Relaxed structures from a DFT study of interstitial H near the interface of amorphous Al2O3 on amorphous SiO2

They can include metastable forms and reference structures, such as a clean host or a free molecule. Learned potentials proposed many of the starting structures, and made any amorphous part.

A periodic cell (Al52HO148Si35, charge -1), relaxed in r2SCAN:
236
Lattice="11 0 0 0 11 0 0 0 24.3453" pbc="T T T"
Al 5.411 1.077 0.111
Al 2.5 2.933 0.154
O 3.272 6.098 0.303
Si 7.092 7.587 0.286
O 3.948 8.944 0.255
Si 8.861 5.331 0.428
O 1.011 2.104 0.496
O 4.127 2.24 0.503
H 0.377 9.513 0.493
Al 5.984 4.959 0.564
O 2.362 10.771 0.599
Al 0.585 0.298 0.694
Al 10.48 2.887 0.88
O 7.622 4.48 1.15
O 6.014 6.651 1.208
O 7.871 8.567 1.245
O 9.579 1.46 1.259
Al 10.95 7.245 1.352
O 1.861 8.098 1.523
Al 3.762 10.237 1.542
O 5.162 0.286 1.745
O 9.473 6.174 1.682
O 2.633 3.697 1.83
Al 2.524 6.427 1.793
O 5.42 4.202 2.055
Al 4.209 3.001 2.155
O 0.916 5.902 2.254
O 10.889 3.582 2.506
O 0.533 10.884 2.542
Al 8.52 1.263 2.6
O 10.604 8.408 2.609
Al 7.428 9.099 2.846
Al 1.223 9.243 2.847
Al 10.245 5.188 2.938
Al 5.421 6.827 2.947
O 7.489 10.873 2.902
O 7.097 2.328 3.047
Al 7.113 4.179 2.957
O 3.057 9.913 3.127
Al 1.497 3.516 3.17
O 3.622 6.495 3.229
O 5.82 8.477 3.206
Al 5.951 0.911 3.275
O 4.417 2.103 3.663
O 8.725 4.462 3.695
O 1.665 1.928 3.937
O 6.33 5.624 3.948
Al 0.283 0.848 3.966
O 9.574 1.365 4.032
O 8.457 8.38 4.098
Al 10.24 7.944 4.303
O 2.515 4.182 4.449
O 10.342 6.189 4.373
O 1.023 8.589 4.523
Al 3.877 10.268 4.643
O 5.526 10.904 4.702
Al 3.045 5.794 4.82
Al 3.144 2.338 4.997
Al 9.18 5.162 5.35
Al 9.412 2.314 5.506
O 10.897 3.205 5.509
O 0.234 10.894 5.511
O 3.008 0.517 5.603
O 3.594 8.801 5.613
O 4.421 5.659 5.83
Al 6.247 5.924 5.763
Al 7.908 8.193 5.778
O 8.041 6.369 5.982
Al 1.901 8.352 5.974
O 8.399 3.633 6.082
O 7.985 10.009 6.131
Al 6.52 0.028 6.218
O 2.023 6.617 6.162
O 6.136 7.69 6.24
O 9.873 8.308 6.214
Al 9.708 10.369 6.486
Al 1.614 0.151 6.597
O 6.585 1.663 6.63
O 3.523 2.98 6.665
O 9.465 1.177 6.831
O 10.317 5.446 6.767
Al 4.755 8.53 6.897
Al 0.007 3.9 7.073
O 6.127 4.596 7.054
Al 7.132 3.165 7.175
Al 4.363 4.537 7.283
O 5.622 10 7.272
O 1.719 9.515 7.365
Al 9.839 6.91 7.611
O 1.294 1.441 7.735
O 1.572 4.235 7.723
Al 1.862 5.949 7.857
O 10.171 10.428 8.23
Al 2.538 2.8 8.262
Al 10.527 1.278 8.367
O 10.154 3.081 8.422
O 3.567 5.859 8.362
O 0.481 6.961 8.479
O 4.019 8.741 8.537
O 8.789 8.096 8.558
O 8.714 5.671 8.767
O 7.378 3.275 8.984
O 4.276 3.576 8.968
Al 2.451 9.38 9.021
Al 5.738 9.6 9.007
Al 8.963 9.685 9.265
O 7.352 10.377 9.347
Al 8.998 4.03 9.364
Al 7.755 6.978 9.425
O 5.082 0.11 9.724
O 6.238 7.912 9.656
Al 5.842 3.633 9.845
O 1.943 2.727 9.955
O 2.451 10.852 9.979
O 10.855 1.01 10.21
Al 3.728 5.339 10.155
O 1.773 5.458 10.204
Al 0.695 6.881 10.253
O 1.915 8.211 10.323
O 5.625 5.274 10.414
Al 6.693 0.635 10.527
Al 1.605 1.235 10.824
O 9.802 4.155 10.913
O 9.53 9.856 10.883
O 8.313 1.222 10.95
O 5.928 2.394 11.125
O 4.024 6.87 11.146
Al 4.047 10.821 11.111
Si 9.668 0.405 11.239
O 7.798 6.732 11.164
O 10.342 7.248 11.212
Al 1.527 3.955 11.291
Al 5.88 6.962 11.251
Si 2.948 7.982 11.64
O 3.339 4.146 11.695
O 3.701 9.326 11.903
O 3.124 1 12.05
O 5.835 10.9 11.954
O 0.958 2.361 12.205
O 7.605 3.974 12.25
Si 9.072 7.069 12.171
Si 9.187 4.286 12.407
Si 6.45 2.951 12.617
O 0.925 4.941 12.637
O 10.2 0.619 12.751
O 2.015 7.37 12.789
O 6.037 7.742 12.828
O 9.275 5.745 13.073
O 8.601 8.242 13.175
Si 10.805 2.013 13.332
O 5.327 3.859 13.349
Si 3.722 4.017 13.292
O 9.738 3.19 13.423
Si 6.103 0.229 13.517
O 6.865 1.677 13.531
Si 1.667 5.978 13.591
Si 3.248 1.095 13.687
Si 7.106 8.396 13.839
O 3.126 2.678 14.009
O 3.102 5.305 14.058
O 4.653 0.481 14.189
O 6.902 10.003 14.15
O 2.103 0.18 14.355
O 0.729 6.414 14.807
O 0.198 1.779 14.869
O 7.078 7.718 15.305
Si 1.102 0.633 15.555
O 0.226 10.433 16.137
Si 0.029 6.516 16.244
O 9.816 5.456 16.431
O 10.434 8.006 16.478
O 2.013 1.304 16.684
Si 6.892 7.81 16.907
O 1.153 6.202 17.343
O 5.454 7.16 17.268
Si 10.715 9.388 17.267
O 7.061 9.39 17.372
O 8.16 1.165 17.601
O 7.886 6.754 17.625
O 1.611 3.652 17.724
O 8.15 3.996 17.84
Si 8.865 5.477 17.755
O 3.148 8.044 17.786
O 9.43 9.949 18.046
Si 1.855 2.105 18.067
Si 7.95 10.58 18.114
Si 1.884 5.138 18.298
O 3.471 5.495 18.261
Si 4.234 6.943 18.28
O 0.803 9.131 18.414
Si 7.989 2.53 18.546
O 0.675 1.379 18.93
O 3.217 1.948 18.923
Si 2.319 8.913 18.856
O 3.064 10.334 18.895
O 9.774 5.852 19.04
O 6.491 2.301 19.155
O 7.255 10.81 19.576
Si 3.338 0.606 19.834
O 9.031 2.533 19.803
O 1.204 5.213 19.77
O 4.697 7.203 19.822
Si 6.324 1.028 20.17
Si 10.743 5.679 20.332
O 2.363 8.124 20.266
O 4.824 0.511 20.364
Si 0.636 1.04 20.542
O 10.531 10.913 20.877
O 2.168 0.649 20.967
Si 3.672 7.556 21.057
Si 9.726 3.036 21.198
O 9.949 4.615 21.245
O 0.21 2.403 21.285
O 10.962 6.949 21.266
O 6.704 1.55 21.62
O 4.284 8.774 21.92
O 3.425 6.252 21.963
Si 10.004 10.526 22.4
O 8.863 2.604 22.485
O 9.945 8.926 22.502
Si 0.101 7.799 22.636
O 8.478 0.009 22.685
Si 7.773 1.452 22.815
O 1.577 8.448 22.811
O 2.628 4.024 23.194
Si 3.609 5.303 23.273
Si 4.946 9.237 23.302
O 5.155 10.813 23.334
O 10.994 0.262 23.392
O 5.167 4.838 23.427
O 6.277 8.342 23.482
O 7.974 6.393 23.897
O 10.831 6.96 23.991
O 6.981 1.732 24.192
O 9.916 4.244 24.307
Al 2.017 9.096 24.331

A periodic cell (Al52HO148Si35, charge +1), relaxed in HSE06:
236
Lattice="11 0 0 0 11 0 0 0 24.3453" pbc="T T T"
Al 5.324 0.952 0.136
Al 2.432 8.383 0.051
Al 2.535 2.909 0.151
O 2.861 6.299 0.199
Si 7.145 7.359 0.225
O 4.262 8.57 0.328
H 9.173 0.978 0.401
O 1.097 1.912 0.418
Si 8.889 5.088 0.409
O 4.069 2.124 0.55
Al 5.997 4.768 0.579
O 2.593 10.219 0.669
Al 1.15 0.163 0.846
Al 10.605 2.796 0.857
O 7.644 4.292 1.147
O 9.396 1.516 1.212
O 6.086 6.497 1.166
Al 9.865 7.705 1.245
O 8.096 8.254 1.241
O 9.559 5.967 1.628
O 1.874 7.955 1.694
Al 4.066 9.772 1.727
O 5.194 0.154 1.751
O 2.632 3.699 1.777
Al 2.366 6.263 1.93
O 5.438 4.079 2.086
Al 4.157 2.938 2.211
O 10.898 3.473 2.421
O 0.718 10.828 2.548
O 10.525 8.505 2.607
Al 8.486 1.245 2.711
O 5.7 8.516 2.769
Al 7.383 9.066 2.795
O 7.523 10.808 2.787
O 1.151 5.486 2.927
Al 5.404 6.771 2.874
Al 1.307 9.127 2.908
Al 7.115 4.116 3.008
Al 10.3 5.104 3.006
O 7.083 2.253 3.13
Al 1.513 3.668 3.227
O 3.671 6.415 3.18
O 3.125 9.774 3.224
Al 5.896 0.854 3.284
O 4.421 1.974 3.648
O 8.744 4.352 3.692
O 1.679 1.987 3.907
O 6.362 5.647 3.896
Al 0.389 0.826 3.965
O 9.671 1.355 3.971
O 8.328 8.345 4.059
O 10.14 6.248 4.31
Al 10.184 7.974 4.332
O 2.78 4.061 4.431
O 0.984 8.498 4.535
Al 3.865 10.25 4.736
O 5.553 10.795 4.682
Al 3.041 5.744 4.809
Al 3.167 2.327 5.013
Al 9.458 2.373 5.431
O 10.902 3.342 5.393
Al 9.128 5.18 5.361
O 0.274 10.858 5.474
O 2.992 0.515 5.611
Al 6.223 5.938 5.749
O 3.561 8.776 5.668
O 4.425 5.694 5.82
Al 7.888 8.204 5.795
O 7.993 6.377 5.998
Al 1.872 8.296 6.007
O 8.406 3.63 6.066
O 6.102 7.731 6.129
O 7.989 10.033 6.084
Al 6.519 0.011 6.232
O 2.01 6.558 6.152
O 9.824 8.343 6.154
Al 9.705 10.405 6.454
Al 1.609 0.124 6.623
O 6.587 1.657 6.565
O 9.533 1.217 6.728
O 3.545 2.946 6.687
O 10.307 5.481 6.718
Al 4.744 8.5 6.93
Al 0.005 3.936 7.022
O 6.117 4.571 6.986
Al 7.126 3.15 7.146
Al 4.362 4.531 7.272
O 5.62 9.978 7.269
O 1.693 9.492 7.378
Al 9.832 6.893 7.636
O 1.285 1.448 7.705
O 1.574 4.219 7.676
Al 1.869 5.922 7.903
O 10.125 10.477 8.19
Al 10.53 1.308 8.341
Al 2.539 2.796 8.258
O 3.587 5.861 8.331
O 10.142 3.106 8.356
O 0.476 6.958 8.459
O 8.781 8.118 8.508
O 4.008 8.755 8.547
O 8.73 5.693 8.735
O 7.371 3.29 8.943
O 4.276 3.594 8.965
Al 2.444 9.386 9.042
Al 5.72 9.607 9.017
Al 8.948 9.704 9.244
Al 8.991 4.042 9.33
O 7.333 10.375 9.344
Al 7.761 6.995 9.395
O 6.231 7.897 9.58
O 5.07 0.12 9.722
Al 5.848 3.634 9.836
O 1.947 2.724 9.941
O 2.439 10.871 9.97
Al 3.741 5.323 10.126
O 1.774 5.45 10.117
O 10.846 1.038 10.175
Al 0.69 6.876 10.244
O 1.902 8.204 10.311
O 5.628 5.278 10.378
Al 6.679 0.639 10.531
Al 1.59 1.243 10.828
O 9.55 9.874 10.842
O 8.305 1.218 10.923
O 9.773 4.153 10.878
O 5.931 2.403 11.111
O 7.785 6.732 11.119
O 4.01 6.857 11.101
Al 4.034 10.838 11.117
Si 9.668 0.42 11.209
Al 5.864 6.96 11.183
O 10.316 7.253 11.157
Al 1.534 3.963 11.264
Si 2.952 7.976 11.615
O 3.331 4.16 11.676
O 3.71 9.316 11.844
O 5.805 10.929 11.951
O 3.07 0.956 12.094
Si 9.057 7.07 12.127
O 0.953 2.389 12.187
O 7.595 3.977 12.239
Si 9.174 4.29 12.377
Si 6.441 2.959 12.61
O 0.917 4.999 12.557
O 10.213 0.636 12.713
O 6.008 7.796 12.711
O 2.026 7.389 12.777
O 9.267 5.753 13.029
O 8.577 8.247 13.115
Si 10.801 2.027 13.31
O 5.314 3.87 13.327
Si 3.711 4.029 13.276
O 9.743 3.208 13.398
Si 6.097 0.242 13.511
O 6.858 1.688 13.521
Si 1.649 5.998 13.558
Si 3.248 1.103 13.725
Si 7.071 8.403 13.742
O 3.127 2.691 13.999
O 3.066 5.304 14.039
O 6.895 9.999 14.107
O 4.661 0.496 14.202
O 2.151 0.228 14.508
O 0.184 1.784 14.85
O 0.687 6.427 14.762
O 6.974 7.632 15.158
Si 1.061 0.675 15.618
Si 10.992 6.55 16.196
O 0.207 10.437 16.152
O 9.802 5.469 16.416
O 10.394 8.03 16.47
Si 6.835 7.812 16.745
O 1.806 1.348 16.862
O 7.128 9.4 17.067
O 5.368 7.318 17.215
O 1.136 6.291 17.289
Si 10.691 9.397 17.273
O 7.762 6.721 17.492
O 8.125 1.196 17.563
Si 8.809 5.523 17.701
O 1.668 3.76 17.796
O 8.143 4.02 17.88
O 3.196 8.363 17.944
Si 7.904 10.565 17.918
O 9.4 9.988 18.033
Si 1.857 2.224 18.19
Si 1.841 5.278 18.299
O 3.4 5.716 18.29
Si 4.205 7.136 18.284
Si 8.026 2.533 18.544
O 0.747 9.153 18.464
O 3.292 2.013 18.912
O 9.685 6.05 18.968
Si 2.231 9.044 19.036
O 0.757 1.667 19.273
O 6.62 2.268 19.342
O 7.012 10.639 19.271
O 2.768 10.501 19.416
O 9.154 2.527 19.733
O 1.086 5.358 19.744
O 4.719 7.265 19.835
Si 3.342 0.856 20.04
Si 6.376 0.856 20.114
Si 10.62 5.833 20.268
O 2.327 8.098 20.356
O 4.841 0.651 20.5
Si 0.782 1.433 20.883
Si 3.666 7.502 21.046
O 9.745 4.778 21.118
Si 9.55 3.207 21.154
O 2.36 1.299 21.28
O 10.848 7.013 21.323
O 10.997 0.14 21.445
O 7.095 0.779 21.536
O 10.998 2.635 21.616
O 3.377 6.183 21.926
O 4.306 8.607 22.037
O 8.395 2.909 22.254
O 9.851 9.087 22.349
Si 10.959 7.911 22.648
Si 7.74 1.529 22.765
Si 10.22 10.587 22.751
O 1.478 8.365 22.972
O 8.953 0.528 23.231
O 2.481 4.043 23.246
Si 3.421 5.343 23.298
Si 5.093 9.084 23.327
O 5.182 10.651 23.395
O 6.514 8.305 23.466
O 4.941 4.866 23.613
O 8 6.153 23.87
O 6.771 1.791 24.021
O 10.462 7.288 24.054
O -0.001 10.502 24.143
O 9.959 4.057 24.214

A periodic cell (Al52HO148Si35, charge +1), relaxed in HSE06:
236
Lattice="11 0 0 0 11 0 0 0 24.3453" pbc="T T T"
Al 5.383 0.975 0.134
Al 2.508 2.874 0.147
Al 2.414 8.342 0.051
O 2.854 6.336 0.216
Si 7.107 7.416 0.27
O 1.016 1.928 0.389
Si 8.846 5.137 0.415
O 4.208 8.677 0.372
O 4.111 2.155 0.498
H 8.388 1.698 0.572
Al 5.953 4.84 0.61
O 2.422 10.268 0.587
Al 0.942 0.163 0.732
Al 10.535 2.837 0.831
O 7.6 4.324 1.136
O 9.173 1.705 1.191
O 6.041 6.551 1.2
Al 9.83 7.724 1.255
O 8.076 8.294 1.275
O 9.513 5.997 1.647
Al 3.858 9.971 1.632
O 5.15 0.183 1.743
O 1.871 7.992 1.708
O 2.614 3.633 1.775
Al 2.358 6.307 1.958
O 5.409 4.103 2.096
Al 4.157 2.93 2.193
O 10.879 3.469 2.409
O 0.601 10.851 2.479
O 10.514 8.502 2.612
Al 8.448 1.274 2.755
O 7.49 10.83 2.819
O 1.136 5.479 2.884
Al 5.399 6.783 2.944
O 5.769 8.474 2.948
Al 7.393 9.077 2.861
Al 1.25 9.164 2.893
Al 7.092 4.127 3.025
Al 10.286 5.105 2.994
O 7.036 2.271 3.154
Al 1.497 3.658 3.208
O 3.654 6.421 3.21
O 3.057 9.871 3.19
Al 5.869 0.855 3.298
O 4.392 1.972 3.639
O 8.732 4.357 3.686
Al 0.365 0.826 3.941
O 1.657 1.978 3.904
O 6.349 5.618 3.926
O 9.656 1.365 3.979
O 8.378 8.365 4.096
O 10.159 6.234 4.317
Al 10.192 7.963 4.35
O 2.743 4.063 4.434
O 0.984 8.507 4.525
Al 3.848 10.257 4.713
O 5.531 10.81 4.696
Al 3.034 5.734 4.833
Al 3.144 2.328 5.009
Al 9.457 2.37 5.45
O 10.891 3.348 5.401
Al 9.136 5.171 5.363
O 0.263 10.855 5.453
O 2.981 0.516 5.605
O 3.557 8.775 5.636
O 4.423 5.683 5.833
Al 6.227 5.927 5.773
Al 7.893 8.195 5.819
O 7.999 6.369 5.997
Al 1.869 8.296 5.999
O 8.398 3.626 6.067
O 7.982 10.025 6.102
Al 6.51 0.008 6.24
O 2.008 6.561 6.167
O 6.107 7.715 6.165
O 9.84 8.333 6.181
Al 9.703 10.392 6.455
Al 1.597 0.123 6.609
O 6.591 1.652 6.576
O 9.534 1.206 6.733
O 3.539 2.944 6.683
O 10.301 5.478 6.733
Al 4.733 8.502 6.913
Al 0.007 3.936 7.031
O 6.117 4.567 7.007
Al 7.126 3.146 7.156
Al 4.36 4.523 7.284
O 5.604 9.976 7.269
O 1.692 9.492 7.366
O 1.28 1.443 7.699
O 1.576 4.218 7.682
Al 9.83 6.89 7.651
Al 1.869 5.921 7.928
O 10.126 10.465 8.19
Al 10.528 1.3 8.342
Al 2.538 2.789 8.255
O 3.591 5.855 8.344
O 10.14 3.099 8.359
O 0.47 6.956 8.477
O 8.759 8.109 8.509
O 3.999 8.738 8.534
O 8.724 5.69 8.754
O 7.375 3.285 8.95
O 4.279 3.584 8.966
Al 2.439 9.376 9.034
Al 5.713 9.595 9.015
Al 8.936 9.698 9.234
Al 8.992 4.037 9.337
O 7.325 10.375 9.326
Al 7.748 6.99 9.415
O 6.225 7.903 9.618
O 5.064 0.106 9.721
Al 5.85 3.634 9.839
O 1.943 2.712 9.936
O 2.435 10.856 9.97
Al 3.748 5.325 10.137
O 1.776 5.448 10.116
O 10.846 1.024 10.171
Al 0.689 6.872 10.262
O 1.908 8.197 10.315
O 5.632 5.277 10.389
Al 6.676 0.633 10.522
Al 1.59 1.23 10.824
O 9.533 9.862 10.834
O 8.304 1.213 10.904
O 9.785 4.148 10.881
O 5.93 2.396 11.108
O 7.785 6.739 11.142
O 4.016 6.853 11.127
Al 4.036 10.826 11.117
Si 9.66 0.408 11.196
Al 5.87 6.96 11.225
O 10.318 7.252 11.18
Al 1.533 3.949 11.256
Si 2.951 7.973 11.624
O 3.332 4.151 11.669
O 3.712 9.311 11.861
O 5.814 10.918 11.948
O 3.082 0.962 12.077
O 0.95 2.369 12.186
O 7.602 3.97 12.228
Si 9.059 7.068 12.15
Si 9.181 4.282 12.378
O 0.918 4.983 12.546
Si 6.445 2.956 12.602
O 10.197 0.619 12.701
O 2.014 7.381 12.775
O 6.022 7.766 12.778
O 9.268 5.742 13.039
O 8.587 8.238 13.15
Si 10.792 2.004 13.303
O 5.318 3.868 13.319
Si 3.715 4.022 13.269
O 9.746 3.196 13.397
Si 6.103 0.242 13.507
O 6.864 1.688 13.515
Si 1.649 5.982 13.548
Si 3.252 1.1 13.709
Si 7.087 8.408 13.791
O 3.127 2.687 13.992
O 3.07 5.3 14.028
O 6.905 10.011 14.118
O 4.665 0.498 14.192
O 2.149 0.212 14.464
O 0.676 6.389 14.747
O 0.156 1.731 14.84
O 7.02 7.711 15.246
Si 1.065 0.635 15.587
O 0.267 10.369 16.138
Si 10.982 6.526 16.177
O 9.806 5.44 16.434
O 10.341 7.998 16.399
O 1.807 1.337 16.811
Si 6.861 7.84 16.837
Si 10.692 9.333 17.231
O 1.141 6.306 17.268
O 5.399 7.304 17.264
O 7.095 9.417 17.271
O 8.147 1.186 17.553
O 7.797 6.731 17.55
O 1.699 3.774 17.672
Si 8.837 5.523 17.735
O 8.183 4.018 17.917
O 3.218 8.353 17.957
O 9.451 9.986 18.012
Si 7.969 10.587 18.023
Si 1.859 2.248 18.112
Si 1.859 5.268 18.244
O 3.415 5.71 18.274
Si 4.218 7.125 18.309
O 0.701 8.954 18.421
Si 7.997 2.521 18.528
O 3.292 2.015 18.828
O 9.731 6.05 18.99
Si 2.18 8.998 19.001
O 0.746 1.754 19.21
O 6.509 2.282 19.168
O 2.539 10.529 19.265
O 7.288 10.771 19.5
O 1.119 5.276 19.698
O 9.039 2.427 19.795
Si 3.307 0.788 19.881
O 4.704 7.25 19.871
Si 6.296 0.931 20.049
O 4.809 0.352 20.114
Si 10.67 5.744 20.268
O 2.323 8.129 20.366
Si 0.814 1.383 20.797
O 9.763 4.677 21.066
Si 3.643 7.509 21.068
O 2.405 1.257 21.174
Si 9.566 3.115 21.169
O 0.055 0.045 21.273
O 10.96 6.83 21.401
O 6.529 1.309 21.588
O 0.018 2.533 21.602
O 3.333 6.189 21.941
O 4.28 8.6 22.08
O 9.915 8.971 22.179
O 8.491 2.837 22.353
Si 10.135 10.518 22.505
O 8.697 0.248 22.584
Si 10.99 7.847 22.636
Si 7.681 1.479 22.655
O 1.486 8.356 22.97
O 2.457 4.055 23.28
Si 3.395 5.353 23.313
Si 5.051 9.134 23.354
O 5.125 10.705 23.379
O 6.473 8.371 23.523
O 4.921 4.899 23.625
O 7.96 6.22 23.895
O 10.765 10.634 23.979
O 6.981 1.615 24.13
O 10.458 7.33 24.074
O 9.936 4.137 24.209

A periodic cell (Al52HO148Si35, net moment 1 μB), relaxed in HSE06:
236
Lattice="11 0 0 0 11 0 0 0 24.3453" pbc="T T T"
Al 2.1 8.849 0.047
Al 5.409 1.028 0.101
Al 2.45 2.803 0.098
O 0.907 1.937 0.301
O 2.952 6.172 0.299
Si 7.05 7.514 0.313
O 3.915 8.958 0.302
O 4.106 2.166 0.446
Si 8.86 5.312 0.429
O 10.398 9.873 0.455
Al 5.957 4.92 0.591
O 2.05 10.548 0.683
Al 10.496 2.901 0.856
Al 0.359 0.324 1.034
Al 9.914 8.073 1.102
O 7.612 4.475 1.158
O 5.978 6.629 1.212
O 9.68 1.397 1.302
O 8.059 8.394 1.26
O 9.545 6.2 1.614
O 1.774 8.112 1.624
Al 3.62 10.274 1.569
O 5.101 0.235 1.711
O 2.57 3.537 1.736
Al 2.366 6.456 1.905
O 5.397 4.135 2.05
Al 4.156 2.946 2.132
O 10.86 3.607 2.416
Al 8.53 1.256 2.627
O 10.517 8.492 2.671
O 1.186 5.574 2.85
O 0.51 10.908 2.757
O 7.481 10.856 2.786
Al 10.3 5.266 2.93
Al 7.421 9.104 2.874
Al 1.19 9.24 2.94
O 7.094 2.298 3.009
Al 7.108 4.161 2.973
Al 5.393 6.827 2.962
Al 1.506 3.735 3.145
O 5.83 8.479 3.052
Al 5.914 0.891 3.242
O 3.635 6.546 3.212
O 3.016 9.943 3.169
O 4.403 2.015 3.61
O 8.727 4.475 3.662
O 1.631 2.065 3.912
O 6.31 5.62 3.936
Al 0.277 0.991 4.12
O 9.519 1.369 4.076
O 8.396 8.395 4.124
O 2.744 4.126 4.398
O 10.215 6.254 4.366
Al 10.192 7.985 4.364
O 0.97 8.582 4.573
Al 3.842 10.321 4.673
O 5.53 10.87 4.674
Al 3.03 5.795 4.776
Al 3.123 2.384 4.97
Al 9.11 5.189 5.325
O 10.877 3.087 5.55
O 2.956 0.557 5.597
Al 9.334 2.297 5.565
O 3.565 8.835 5.614
O 0.207 10.931 5.583
O 4.391 5.725 5.834
Al 6.203 5.945 5.766
Al 7.881 8.206 5.819
O 7.99 6.38 6.01
Al 1.889 8.345 5.997
O 8.357 3.656 6.066
O 1.995 6.604 6.131
O 7.963 10.021 6.137
Al 6.504 0.036 6.215
O 6.104 7.729 6.193
O 9.823 8.318 6.224
O 6.579 1.685 6.549
Al 9.678 10.383 6.528
Al 1.602 0.156 6.644
O 3.495 2.984 6.675
O 10.288 5.421 6.718
O 9.392 1.171 6.888
Al 4.733 8.552 6.889
O 6.077 4.598 7.025
Al 10.961 3.874 7.073
Al 7.085 3.179 7.16
Al 4.317 4.551 7.266
O 5.598 10.022 7.271
O 1.713 9.511 7.381
Al 9.805 6.866 7.612
O 1.526 4.221 7.713
O 1.272 1.438 7.774
Al 1.825 5.931 7.824
Al 2.51 2.807 8.271
O 3.518 5.851 8.344
O 10.151 10.422 8.255
Al 10.501 1.274 8.396
O 10.115 3.075 8.429
O 0.45 6.923 8.461
O 8.774 8.083 8.55
O 4.011 8.743 8.528
O 8.7 5.659 8.743
O 7.33 3.278 8.962
O 4.237 3.588 8.975
Al 2.446 9.374 9.035
Al 5.72 9.589 9.007
Al 8.946 9.665 9.283
Al 8.954 4.02 9.363
Al 7.74 6.965 9.409
O 7.331 10.349 9.361
O 6.221 7.886 9.615
O 5.067 0.095 9.733
Al 5.805 3.618 9.85
O 1.93 2.717 9.969
O 2.437 10.847 9.987
Al 3.696 5.317 10.132
O 10.835 1.003 10.226
O 1.752 5.433 10.207
Al 0.676 6.854 10.237
O 1.891 8.19 10.303
O 5.596 5.261 10.396
Al 6.672 0.612 10.539
Al 1.585 1.224 10.833
O 8.291 1.201 10.943
O 9.737 4.139 10.912
O 9.516 9.847 10.895
O 5.915 2.386 11.13
O 7.774 6.704 11.138
O 3.997 6.851 11.109
Al 4.025 10.81 11.117
Si 9.646 0.394 11.247
Al 5.848 6.94 11.202
O 10.315 7.225 11.181
Al 1.525 3.939 11.302
Si 2.929 7.959 11.614
O 3.326 4.134 11.707
O 3.679 9.302 11.872
O 5.8 10.895 11.961
O 3.092 0.966 12.076
Si 9.049 7.047 12.141
O 0.941 2.346 12.216
O 7.575 3.961 12.291
Si 9.155 4.273 12.413
Si 6.425 2.932 12.629
O 0.908 4.925 12.634
O 10.169 0.617 12.758
O 2.004 7.35 12.767
O 5.998 7.748 12.754
O 9.256 5.739 13.059
O 8.566 8.225 13.131
Si 10.783 2.004 13.334
Si 3.701 4.005 13.301
O 9.731 3.19 13.43
O 5.302 3.832 13.366
Si 6.08 0.211 13.521
O 6.843 1.655 13.537
Si 1.652 5.967 13.573
Si 3.238 1.085 13.707
Si 7.065 8.373 13.769
O 3.108 2.666 14.021
O 3.076 5.292 14.063
O 6.872 9.969 14.13
O 4.641 0.47 14.207
O 2.115 0.186 14.425
O 0.702 6.428 14.773
O 0.168 1.755 14.875
O 7.001 7.628 15.204
Si 1.081 0.64 15.584
Si 0.015 6.535 16.205
O 0.25 10.405 16.159
O 9.851 5.428 16.439
O 10.375 8.005 16.451
O 1.914 1.319 16.766
Si 6.892 7.798 16.794
O 7.157 9.389 17.138
O 1.174 6.311 17.294
O 5.447 7.286 17.292
Si 10.711 9.359 17.259
O 7.845 6.714 17.524
O 8.147 1.18 17.564
O 1.78 3.772 17.608
Si 8.86 5.486 17.725
O 8.172 3.994 17.888
O 3.236 8.293 17.931
O 9.447 9.981 18.041
Si 7.95 10.562 17.96
Si 1.943 2.249 18.059
Si 1.913 5.25 18.231
O 3.471 5.672 18.26
Si 4.255 7.096 18.326
O 0.758 9.042 18.431
Si 8.029 2.511 18.552
O 3.35 2.017 18.826
O 9.74 5.965 19.002
Si 2.251 8.999 18.987
O 0.787 1.784 19.11
O 2.749 10.502 19.198
O 6.596 2.261 19.299
O 7.134 10.664 19.359
O 1.168 5.239 19.68
O 9.122 2.468 19.769
Si 3.36 0.803 19.899
O 4.711 7.222 19.89
Si 6.377 0.875 20.127
O 4.842 0.518 20.349
Si 10.728 5.725 20.259
O 2.347 8.127 20.347
Si 0.795 1.325 20.672
O 0.032 10.922 20.901
O 2.352 1.185 21.125
O 9.907 4.657 21.137
Si 3.649 7.505 21.095
Si 9.61 3.105 21.19
O 10.984 6.922 21.28
Si 9.592 10.438 21.49
O 6.92 0.963 21.615
O 0.012 2.396 21.576
O 3.317 6.217 21.992
O 4.281 8.657 22.031
O 9.807 8.991 22.128
O 8.504 2.851 22.338
Si 10.933 7.896 22.558
O 9.1 0.345 22.811
Si 7.872 1.44 22.8
O 1.38 8.525 22.899
O 2.521 3.991 23.222
Si 3.434 5.312 23.345
O 5.019 10.824 23.306
Si 4.916 9.252 23.354
O 4.998 4.894 23.547
O 6.32 8.497 23.646
O 7.885 6.332 23.896
O 10.393 7.285 23.945
H 9.804 10.16 24.089
O 7.025 1.579 24.157
O 9.867 4.205 24.245
